Relaxed structures: Fm-3m Au(110) on Fm-3m ZrO2(110)

3 cells of Au(110) on 2 of ZrO2(110), with [1-1-2] along [001]; the film is strained by +0.9% and +0.9% in the plane and −1.1% along its normal. The learned potential PET-MAD placed the film on the substrate, for up to three pairs of terminations. DFT then relaxed up to 6 Å on each side of the interface, with the rest of the substrate held and the rest of the film rigid, and the same atoms of each slab alone.

The interface (Au24O44Zr22), relaxed in r2SCAN+rVV10:
90
Lattice="0 5.0807 0 -7.1852 0 0 0 0 44.8" pbc="T T F"
O -5.389 1.227 7.264
O -1.796 1.227 7.264
O -5.389 3.863 7.263
O -1.797 3.863 7.263
Zr -7.184 5.079 7.527
Zr -3.592 5.079 7.527
Zr -5.387 2.539 8.917
Zr -1.795 2.539 8.917
O -7.184 1.272 9.1
O -3.592 1.272 9.1
O -7.184 3.796 9.099
O -3.591 3.796 9.099
O -5.388 1.271 10.894
O -1.796 1.271 10.894
O -5.389 3.819 10.894
O -1.796 3.819 10.894
Zr -3.593 0 10.967
Zr 0 0 10.967
O -3.593 1.27 12.682
O 0 1.27 12.682
Zr -5.389 2.54 12.682
Zr -1.796 2.54 12.682
O -3.593 3.811 12.682
O 0 3.811 12.682
Zr -3.593 0 14.479
Zr 0 0 14.479
O -5.389 1.27 14.479
O -1.796 1.27 14.479
O -5.389 3.811 14.479
O -1.796 3.811 14.479
O -3.593 1.27 16.275
O 0 1.27 16.275
Zr -5.389 2.54 16.275
Zr -1.796 2.54 16.275
O -3.593 3.811 16.275
O 0 3.811 16.275
Zr -3.593 0 18.071
Zr 0 0 18.071
O -5.389 1.27 18.071
O -1.796 1.27 18.071
O -5.389 3.811 18.071
O -1.796 3.811 18.071
O -3.593 1.27 19.868
O 0 1.27 19.868
Zr -5.389 2.54 19.868
Zr -1.796 2.54 19.868
O -3.593 3.811 19.868
O 0 3.811 19.868
Zr -7.183 0.024 21.617
Zr -3.597 0.02 21.61
O -1.786 1.449 21.642
O -5.385 4.006 21.581
O -5.405 1.445 21.724
O -1.8 3.981 21.724
O -3.514 1.153 23.448
O -0.098 1.152 23.493
O -7.102 3.679 23.462
O -3.665 3.689 23.474
Zr -5.385 2.455 23.624
Zr -1.799 2.52 23.586
Zr -7.171 4.997 25.104
Zr -3.581 5.025 25.088
O -5.367 1.183 25.192
O -1.786 3.897 25.174
O -1.869 1.296 25.378
O -5.383 3.8 25.386
Au -2.349 1.743 27.569
Au -4.814 3.523 27.613
Au -7.18 0.105 27.88
Au -4.731 0.99 28.9
Au -2.436 4.266 28.875
Au -7.177 2.641 29.009
Au -2.373 1.764 30.39
Au -4.785 3.483 30.418
Au -7.169 0.099 30.587
Au -2.408 4.302 31.843
Au -4.74 0.952 31.853
Au -7.175 2.634 31.886
Au -7.167 0.089 33.328
Au -2.377 1.782 33.328
Au -4.772 3.476 33.328
Au -4.772 0.932 34.717
Au -7.168 2.626 34.717
Au -2.377 4.319 34.717
Au -7.166 0.083 36.299
Au -2.376 1.776 36.299
Au -4.771 3.47 36.299
Au -4.769 0.928 37.525
Au -7.164 2.622 37.525
Au -2.374 4.315 37.525

The strained slab of Fm-3m Au(110) alone (Au24), relaxed in r2SCAN+rVV10:
24
Lattice="0 5.0807 0 -7.1852 0 0 0 0 23.04" pbc="T T F"
Au -7.169 0.085 6.588
Au -2.377 1.779 6.588
Au -4.775 3.472 6.588
Au -4.775 0.932 7.817
Au -7.17 2.625 7.824
Au -2.38 4.319 7.818
Au -7.174 0.086 9.4
Au -2.385 1.78 9.402
Au -4.778 3.473 9.401
Au -4.781 0.932 10.766
Au -7.175 2.627 10.767
Au -2.384 4.321 10.766
Au -7.176 0.086 12.257
Au -2.385 1.779 12.257
Au -4.78 3.473 12.257
Au -4.781 0.929 13.646
Au -7.176 2.622 13.646
Au -2.386 4.316 13.646
Au -7.175 0.079 15.228
Au -2.384 1.773 15.228
Au -4.779 3.467 15.228
Au -4.777 0.925 16.454
Au -7.172 2.619 16.454
Au -2.382 4.312 16.454
